Relaxed structures: amorphous As50Te26Se24

A learned potential made each cell by melting and quenching, and DFT then relaxed it at 0 K.

A cell of the glass, with its volume free (50 As, 24 Se and 26 Te atoms), relaxed in r2SCAN+rVV10:
100
Lattice="14.3544 0 0 0 14.3544 0 0 0 14.3544" pbc="T T T"
As 12.075 7.362 0.14
Te 8.137 5.609 0.229
As 13.11 11.346 0.196
Te 9.934 1.09 0.34
As 14.288 4.784 0.329
As 13.92 1.646 0.493
As 3.045 10.879 0.542
Te 2.132 0.992 0.578
As 3.41 3.296 0.785
As 4.834 8.185 1.132
As 7.533 1.269 1.456
Se 2.471 8.722 1.456
As 6.795 13.285 1.526
Se 12.365 5.415 1.627
Se 13.41 9.647 1.896
Te 1.871 5.046 2.106
As 7.863 8.879 2.328
Te 13.08 0.061 2.38
Se 5.297 6.241 2.502
As 8.754 12.118 2.507
Se 4.81 2.777 2.724
Se 10.194 8.136 2.728
Te 3.652 12.166 2.752
Te 10.177 3.217 2.851
As 11.363 10.185 3.122
As 8.418 1.474 3.755
As 7.147 6.978 3.852
Te 0.36 7.386 3.852
Te 14.055 2.135 4.025
Se 7.539 10.563 3.985
Se 9.647 13.722 4.04
As 3.563 1.301 4.186
As 1.617 11.351 4.208
As 3.256 7.92 4.903
Se 5.747 0.679 5.092
As 11.81 7.075 5.297
Te 10.464 4.301 5.447
As 0.596 5.301 5.395
Se 1.529 13.428 5.391
Te 12.582 9.657 5.502
As 4.314 4.585 5.76
Te 5.827 7.952 5.892
Se 2.849 2.705 6.057
As 7.896 4.05 6.09
Te 2.783 10.129 6.221
As 13.644 12.976 6.319
Te 12.707 1.052 6.37
As 2.601 6.197 6.611
As 5.076 13.306 6.621
Se 9.837 7.653 6.68
Se 7.226 12.322 6.72
As 10.265 10.044 6.885
As 13.237 6.031 7.085
Te 8.812 1.949 7.363
Se 5.36 4.205 7.946
As 7.311 5.676 7.881
Te 0.153 8.141 7.949
Te 10.887 13.403 7.856
As 6.017 10.765 8.335
Te 0.218 12.281 8.7
Se 0.763 3.875 8.834
Se 7.828 9.268 8.946
As 5.302 14.325 8.937
As 11.362 9.812 9.128
As 7.262 1.933 9.435
Se 2.971 14.051 9.446
Se 11.342 6.136 9.699
As 12.175 12.12 9.746
As 2.298 5.471 9.898
As 11.331 3.704 10.006
As 8.09 4.638 10.068
Te 4.688 8.529 10.117
As 9.315 10.785 10.147
As 6.428 12.459 10.106
As 0.539 7.199 10.392
Se 14.101 1.382 10.74
Te 9.209 0.745 10.771
As 13.698 3.786 10.786
As 9.323 6.724 10.787
As 3.51 2.602 11.043
As 5.899 5.04 11.129
Te 2.202 9.066 11.177
As 4.589 11.68 11.557
As 2.556 0.389 11.848
Se 2.284 4.395 12.131
Te 12.449 9.729 12.421
As 9.716 9.802 12.442
Te 5.728 2.763 12.458
As 11.142 3.67 12.493
Te 12.929 0.307 12.74
As 8.961 2.505 12.703
As 6.574 6.839 12.693
As 10.217 5.936 12.987
Te 6.497 10.595 13.041
Se 4.434 13.69 12.978
Se 14.207 6.959 13.548
Te 10 12.204 13.492
As 7.481 13.007 13.481
Se 4.381 6.747 13.624
Se 1.019 11.759 13.85

A cell of the glass, with its volume free (50 As, 24 Se and 26 Te atoms), relaxed in r2SCAN+rVV10:
100
Lattice="14.5005 0 0 0 14.5005 0 0 0 14.5005" pbc="T T T"
Te 11.773 13.31 0.021
Se 6.49 11.558 0.051
Te 11.54 3.077 0.156
Te 1.505 6.776 0.557
As 8.633 8.913 0.745
Te 8.754 2.808 0.83
Se 3.488 14.09 0.819
Se 5.658 2.709 1.078
Se 9.059 6.527 1.174
As 12.023 10.326 1.3
Te 12.437 7.627 1.535
As 6.315 8.594 1.602
As 6.597 13.46 1.561
Se 2.236 2.627 1.789
As 11.787 1.24 2.149
As 3.309 9.841 2.058
Te 0.703 10.406 2.094
Se 8.966 13.325 2.11
As 6.908 6.274 2.285
As 0.34 7.899 2.652
As 9.844 9.957 2.708
As 3.195 0.742 2.895
As 5.601 1.468 3.211
As 9.858 2.376 3.205
Te 13.967 4.464 3.209
Se 3.554 7.726 3.294
As 2.053 4.181 3.621
As 10.809 7.881 3.684
Te 6.271 12.02 3.735
As 7.224 8.178 3.84
As 13.415 1.988 3.85
Te 3.546 11.677 3.912
As 9.066 0.133 4.135
As 5.18 3.686 4.324
Se 11.351 13.784 4.436
As 5.037 8.525 5.03
Te 12.234 9.457 5.227
Te 7.602 3.469 5.274
As 12.003 3.404 5.396
As 1.893 2.523 5.537
As 8.221 5.965 5.988
As 14.051 7.669 5.992
Te 4.958 0.327 6.353
As 4.193 2.874 6.442
Te 4.574 6.427 6.544
Se 1.266 9.248 6.614
Se 10.37 2.041 6.703
As 11.435 14.419 6.815
Se 0.923 4.138 7
As 13.808 0.662 7.073
Se 10.245 5.501 7.126
Te 9.08 11.861 7.339
As 13.288 3.094 7.49
Te 7.622 9.518 7.561
Te 5.14 10.857 7.681
Te 2.188 12.513 7.702
As 0.018 10.983 7.768
Te 7.242 0.906 7.869
Se 6.831 6.147 8.016
Se 13.29 6.914 8.2
As 7.624 13.109 9.161
Se 2.183 1.644 9.332
As 9.071 5.41 9.383
Te 13.531 14.111 9.492
As 0.578 7.808 9.573
Se 4.148 4.373 9.764
As 4.493 9.492 9.834
As 1.617 13.889 9.943
As 9.239 2.948 10.021
Se 14.213 10.012 10.01
Te 10.334 8.616 10.236
As 9.659 13.918 10.373
As 4.321 2.086 10.453
As 11.264 6.182 10.483
Se 11.561 3.091 10.801
As 2.872 10.95 11.008
As 0.696 4.663 11.312
Te 7.019 6.136 11.405
As 3.027 5.591 11.514
Te 6.465 9.755 11.523
Se 9.793 11.803 11.504
Te 4.309 13.111 11.558
As 14.103 6.898 11.679
Te 7.593 3.257 12.009
As 6.718 12.313 12.219
As 8.916 7.745 12.324
As 12.142 11.84 12.35
Te 8.606 0.473 12.528
As 11.777 1.403 12.526
As 14.304 1.492 12.598
As 3.262 2.264 12.752
Se 10.55 5.996 12.765
Se 0.548 12.64 12.904
Te 3.173 9.229 12.961
As 0.637 8.566 13.338
Se 3.965 4.473 13.379
Se 0.185 3.775 13.484
Se 11.672 9.732 13.484
As 5.045 0.963 14.001
As 14.363 14.218 14.452

A cell of the glass, with its volume free (50 As, 24 Se and 26 Te atoms), relaxed in r2SCAN+rVV10:
100
Lattice="14.5159 0 0 0 14.5159 0 0 0 14.5159" pbc="T T T"
Se 2.97 7.37 0.088
Te 13.904 8.832 0.213
As 4.055 10.872 0.204
Se 7.342 12.337 0.404
As 14.3 2.428 0.477
Se 10.58 1.316 0.554
As 0.402 4.837 0.564
Se 13.372 13.503 0.634
As 8.926 7.596 0.656
Se 9.805 9.838 0.801
As 8.107 3.477 0.966
As 5.112 0.948 1.054
As 2.454 9.38 1.337
As 3.306 12.926 1.506
As 6.095 10.65 1.618
Se 3.36 2.363 1.859
Te 5.725 6.477 2.206
Se 6.871 1.955 2.388
Te 13.436 0.972 2.459
Se 1.793 5.235 2.541
Se 12.312 4.502 2.645
Se 9.212 6.773 2.89
As 11.629 6.787 3.025
Se 1.701 12.049 3.137
As 5.197 12.438 3.088
As 3.51 8.713 3.461
As 9.807 2.481 3.613
As 0.648 3.697 4.006
Te 4.557 4.856 4.253
As 3.525 11.053 4.366
As 11.653 13.677 4.366
Te 1.098 8.403 4.473
Te 9.237 0.121 4.609
As 12.01 3.085 4.63
Se 11.111 11.38 4.889
Te 4.065 0.512 5.12
Te 8.658 4.183 5.322
Se 11.804 6.796 5.425
Te 6.562 9.993 5.662
Te 2.344 3.02 6.019
Se 0.467 4.949 6.029
As 6.029 6.015 6.148
As 11.019 4.698 6.292
Te 9.103 9.287 6.387
As 6.183 13.975 6.36
As 2.814 13.194 6.619
As 12.625 13.982 6.649
As 1.807 9.477 6.747
As 14.432 11.079 6.961
Se 4.495 7.583 7.314
As 11.349 11.894 7.279
As 11.166 1.287 7.354
Se 7.295 1.311 7.452
As 13.074 9.089 7.744
Se 9.13 12.74 7.693
As 1.186 0.006 7.948
As 5.209 10.665 7.892
Se 5.591 4.423 7.964
Te 8.821 7.025 7.963
As 4.753 13.119 8.19
Te 0.724 7.808 8.535
As 3.635 5.745 8.624
As 13.227 4.536 8.801
As 9.741 0.079 9.077
Te 0.904 12.155 9.155
Te 12.782 1.992 9.318
As 7.125 10.294 9.443
As 6.205 1.594 9.593
As 6.951 7.806 9.638
Te 2.61 1.227 9.828
Se 11.936 9.388 9.855
Se 0.707 4.767 10.131
Se 11.151 13.031 10.315
Te 7.862 3.57 10.363
As 3.739 9.115 10.457
Te 11.544 5.465 10.762
Te 7.124 13.934 10.769
As 13.031 7.683 11.122
Te 3.998 6.608 11.176
As 5.599 10.519 11.395
Se 8.372 7.889 11.623
Te 2.788 13.66 11.623
As 0.387 3.05 11.789
Se 9.505 2.414 11.92
Te 1.761 9.99 11.977
As 12.55 14.124 11.961
As 5.212 13.844 12.586
Te 13.293 11.744 12.794
Te 12.616 3.877 12.891
As 6.831 9.088 13.038
Te 5.252 1.938 13.099
As 1.113 7.68 13.072
As 11.768 8.524 13.194
As 2.113 3.966 13.396
As 8.585 10.88 13.472
As 8.435 1.527 13.922
As 11.218 13.667 14.039
Se 10.857 6.465 14.169
As 2.07 1.697 14.432
Te 6.147 4.886 14.472

A cell of the glass, with its volume free (50 As, 24 Se and 26 Te atoms), relaxed in r2SCAN+rVV10:
100
Lattice="14.4063 0 0 0 14.4063 0 0 0 14.4063" pbc="T T T"
As 1.99 4.1 0.049
As 13.884 4.354 0.045
Te 0.44 11.535 0.055
Te 10.031 6.836 0.337
Se 11.057 9.188 0.343
Te 11.14 14.367 0.89
Te 6.277 0.237 0.963
Se 8.598 10.998 1.315
Se 2.983 14.21 1.349
Se 13.996 6.222 1.53
As 0.578 13.709 1.527
Te 7.974 2.322 1.666
Se 5.397 5.572 1.701
As 6.519 7.708 1.721
As 1.025 9.844 1.994
Se 3.374 10.494 2.242
Se 1.952 3.297 2.325
As 12.396 9.139 2.359
As 6.443 11.171 2.385
Se 8.674 6.987 2.523
As 4.298 2.886 2.729
As 12.546 11.624 2.827
As 10.751 2.253 3.041
Se 13.224 2.678 3.055
As 6.169 13.503 3.304
As 13.71 4.935 3.63
As 3.679 13.583 3.587
Se 0.313 11.253 3.824
As 4.596 5.104 3.966
As 11.392 5.784 3.977
As 5.978 8.127 4.107
As 7.556 10.034 4.325
As 9.455 12.744 4.285
As 10.953 9.081 4.422
Te 3.644 9.265 4.518
Se 3.951 1.435 4.602
Se 10.092 3.938 4.707
Te 10.725 0.508 5.043
As 11.447 11.438 5.055
Se 13.112 8.387 5.343
Se 6.427 4.49 5.45
Se 1.008 14.164 5.922
As 6.303 11.409 5.962
Te 0.773 2.505 6.124
As 7.391 6.617 6.101
As 11.945 6.45 6.299
As 7.465 0.54 6.586
As 8.419 12.62 6.576
Se 13.632 4.963 7.048
As 13.347 13.874 7.095
Te 1.664 7.553 7.178
Te 3 3.648 7.353
Te 5.275 7.728 7.379
As 3.034 11.624 7.629
Te 5.075 14.383 7.557
Se 8.801 5.589 7.817
Te 11.545 2.838 7.944
As 10.46 9.008 7.905
As 6.568 9.949 7.976
Te 0.904 10.098 8.056
As 13.826 1.614 8.267
As 10.493 0.503 8.782
Se 8.215 1.264 8.789
As 12.615 8.181 8.929
As 2.067 13.514 9.052
As 9.227 7.416 9.41
As 4.658 10.832 9.366
Te 10.154 11.139 9.364
Se 1.104 6.564 9.499
Te 13.997 12.765 9.474
As 6.056 12.885 9.559
As 5.659 4.83 9.708
As 11.38 6.169 9.779
Te 2.577 2.978 10.151
As 5.192 2.501 10.403
As 2.973 7.713 10.481
Se 7.826 4.806 10.861
Se 10.992 0.812 11.132
As 11.067 3.239 11.088
Se 13.493 3.405 11.202
As 12.805 8.998 11.285
Te 2.634 12.57 11.441
Se 4.827 13.857 11.441
As 4.055 5.664 11.45
As 10.471 9.785 11.555
Te 7.225 10.697 12.022
As 11.915 6.811 12.14
As 14.058 5.531 12.242
Te 5.959 7.229 12.441
Te 1.977 8.164 12.905
Te 10.975 12.031 12.913
Te 5.425 2.936 13.05
Te 2.157 1.798 13.109
As 7.228 4.804 13.187
Se 10.521 3.511 13.532
Te 4.944 10.954 13.568
As 8.486 12.345 13.715
Te 14.028 0.776 13.886
As 9.396 1.422 13.993
As 4.289 8.438 14.193

A cell of the glass, with its volume free (50 As, 24 Se and 26 Te atoms), relaxed in r2SCAN+rVV10:
100
Lattice="14.4173 0 0 0 14.4173 0 0 0 14.4173" pbc="T T T"
Se 13.186 10.032 0.215
As 6.016 12.831 0.206
As 10.75 10.119 0.251
As 5.531 4.199 0.509
As 4.111 9.623 0.478
As 1.179 3.646 0.842
As 9.686 6.656 0.783
Se 12.011 6.134 1.064
Te 1.056 1.077 1.361
As 6.389 9.158 1.448
As 7.353 11.456 1.835
As 4.343 5.82 1.962
Se 4.958 14.029 2.035
As 7.361 3.63 2.139
Se 10.27 9.284 2.473
Te 9.29 14.307 2.613
As 12.333 8.027 2.724
As 2.635 4.207 2.778
As 11.563 1.102 3.246
As 12.548 12.219 3.334
Te 0.778 12.488 3.324
Te 7.798 5.903 3.453
Se 5.47 8.843 3.634
As 6.007 12.541 3.647
As 4.136 10.847 3.781
Se 5.838 2.861 3.891
Te 1.077 6.048 3.86
Te 10.12 3.135 4.172
As 13.552 4.283 4.312
As 0.931 10.024 4.295
Se 0.358 2.1 4.441
Se 11.468 6.572 4.42
As 5.803 5.02 5.012
As 9.507 13.142 5.034
Te 12.823 10.181 5.072
As 11.904 13.849 5.075
Te 3.303 14.398 5.644
As 2.326 2.453 5.804
Te 8.023 9.779 6.13
Se 3.975 10.712 6.203
As 12.838 7.213 6.282
Se 8.89 0.536 6.488
As 8.856 7.3 6.606
As 1.608 10.696 6.57
Te 10.817 3.779 6.746
As 13.243 4.746 6.749
Te 7.042 4.062 7.135
As 4.191 7.718 7.06
As 5.233 0.722 7.344
As 13.557 1.421 7.478
Se 3.341 5.476 7.496
Se 6.05 12.851 7.533
Te 9.708 11.295 7.747
Te 13.84 13.228 7.733
As 1.773 8.423 7.752
Se 1.322 2.357 8.009
As 7.083 6.483 8.137
Te 11.016 7.879 8.065
As 8.246 13.525 8.362
As 1.256 6.01 8.459
Se 13.767 9.048 8.987
Se 4.83 8.512 9.226
As 3.902 0.969 9.479
Te 3.313 12.33 9.539
Se 12.6 2.122 9.624
Se 4.431 3.421 9.931
As 2.569 9.067 9.986
Te 8.435 3.45 10.165
Te 0.644 12.857 10.201
As 8.164 6.035 10.391
As 12.243 0.035 10.736
Te 6.143 0.407 10.724
Te 12.45 5.72 10.707
As 1.807 6.779 10.747
As 8.804 9.912 10.788
Se 7.527 11.881 10.98
Se 9.897 0.438 11.128
As 14.005 7.863 11.067
Te 11.331 10.919 11.081
As 6.148 2.942 11.482
Te 0.932 3.157 11.593
Se 6.019 6.057 11.572
As 4.255 12.221 12.183
Se 4.636 9.83 12.539
As 9.336 12.956 12.48
As 13.186 0.896 12.898
As 13.663 4.733 12.851
Se 8.164 9.095 12.976
As 13.11 11.749 12.996
As 1.697 0.422 13.288
As 10.33 8.083 13.302
As 2.867 3.645 13.394
Se 3.889 1.478 13.471
Te 11.812 2.98 13.643
Se 8.896 4.87 13.712
Te 7.749 0.252 13.847
Te 2.198 12.285 13.832
As 6.779 6.084 13.89
Te 3.303 7.14 14.367
Te 11.788 13.582 14.354

A cell of the glass, with its volume free (50 As, 24 Se and 26 Te atoms), relaxed in r2SCAN+rVV10:
100
Lattice="14.5505 0 0 0 14.5505 0 0 0 14.5505" pbc="T T T"
As 4.82 9.295 0.166
As 14.484 3.321 0.465
As 3.658 13.342 0.53
Se 11.269 1.351 0.607
Te 4.754 3.038 0.59
Se 6.013 7.171 0.694
Te 10.405 7.72 0.663
Se 13.755 10.111 0.709
As 10.479 3.647 0.788
As 0.96 5.537 0.983
Se 5.976 12.778 1
Te 2.437 8.847 1.16
As 6.423 1.327 1.823
Se 1.419 1.931 1.787
Se 7.766 9.959 2.24
As 5.477 10.701 2.176
Te 13.566 6.297 2.584
Te 8.837 13.466 2.6
As 7.153 7.694 2.727
As 10.868 0.586 2.848
As 12.103 4.15 2.755
Se 7.954 2.912 2.854
Te 4.295 5.174 2.862
Se 12.639 13.508 2.87
Se 11.826 9.738 3.621
As 1.042 3.187 3.806
Te 4.759 1.124 3.864
Te 10.332 5.694 4.037
Te 4.809 8.085 4.124
Te 3.43 13.116 4.133
As 11.452 12.009 4.414
As 14.07 9.77 4.551
As 3.307 3.686 4.787
As 7.643 14.136 4.858
As 8.606 1.932 4.967
Te 0.747 1.242 5.524
Se 7.056 10.74 5.533
As 12.719 1.712 5.575
Te 2.879 10.577 5.616
As 1.759 7.413 5.937
Se 13.902 7.88 6.038
Se 7.844 7.123 6.169
Te 13.457 11.785 6.15
As 6.037 8.75 6.417
As 10.462 4.742 6.508
Se 2.185 5.114 6.48
As 9.351 13.354 6.548
Te 6.841 3.161 6.585
Te 13.034 4.112 6.59
As 4.271 12.606 6.551
As 6.304 0.738 7.493
Se 10.096 9.991 7.507
Se 12.229 0.392 7.565
As 8.141 11.425 7.592
As 11.077 6.85 7.748
As 2.322 13.388 7.924
As 8.703 0.621 8.134
As 8.888 7.974 8.204
Se 2.08 7.942 8.287
As 0.843 9.991 8.414
As 12.295 2.24 9.11
Se 3.073 0.766 9.191
As 5.924 4.542 9.229
Se 4.92 6.715 9.205
Te 2.837 11.346 9.504
Se 0.126 2.269 9.654
As 6.011 12.928 9.727
As 5.406 0.773 9.823
As 9.556 3.908 9.952
Te 11.477 5.71 10.084
Se 13.927 13.014 10.317
Te 8.521 13.79 10.329
Te 14.069 8.943 10.426
As 7.764 5.492 10.57
As 3.152 5.85 10.708
Te 11.343 0.718 11.113
Te 6.097 9.623 11.12
As 4.506 3.749 11.176
Te 10.299 8.781 11.203
As 13.021 11.162 11.524
Se 0.236 5.095 11.876
As 0.994 14.132 11.91
As 14.307 1.752 11.966
As 9.918 2.734 12.117
As 9.041 10.976 12.139
As 5.98 12.08 12.071
Te 6.554 4.382 12.703
Se 3.598 6.607 12.938
As 1.431 3.306 13.004
As 8.941 7.388 12.987
Te 3.485 11.813 12.953
Se 11.591 4.113 13.22
As 1.82 8.226 13.195
Te 4.154 0.769 13.439
As 7.538 9.432 13.35
As 0.251 11.207 13.373
As 14.41 6.702 13.637
As 11.793 9.591 13.949
Se 14.493 13.516 13.986
Te 10.543 11.882 14.139
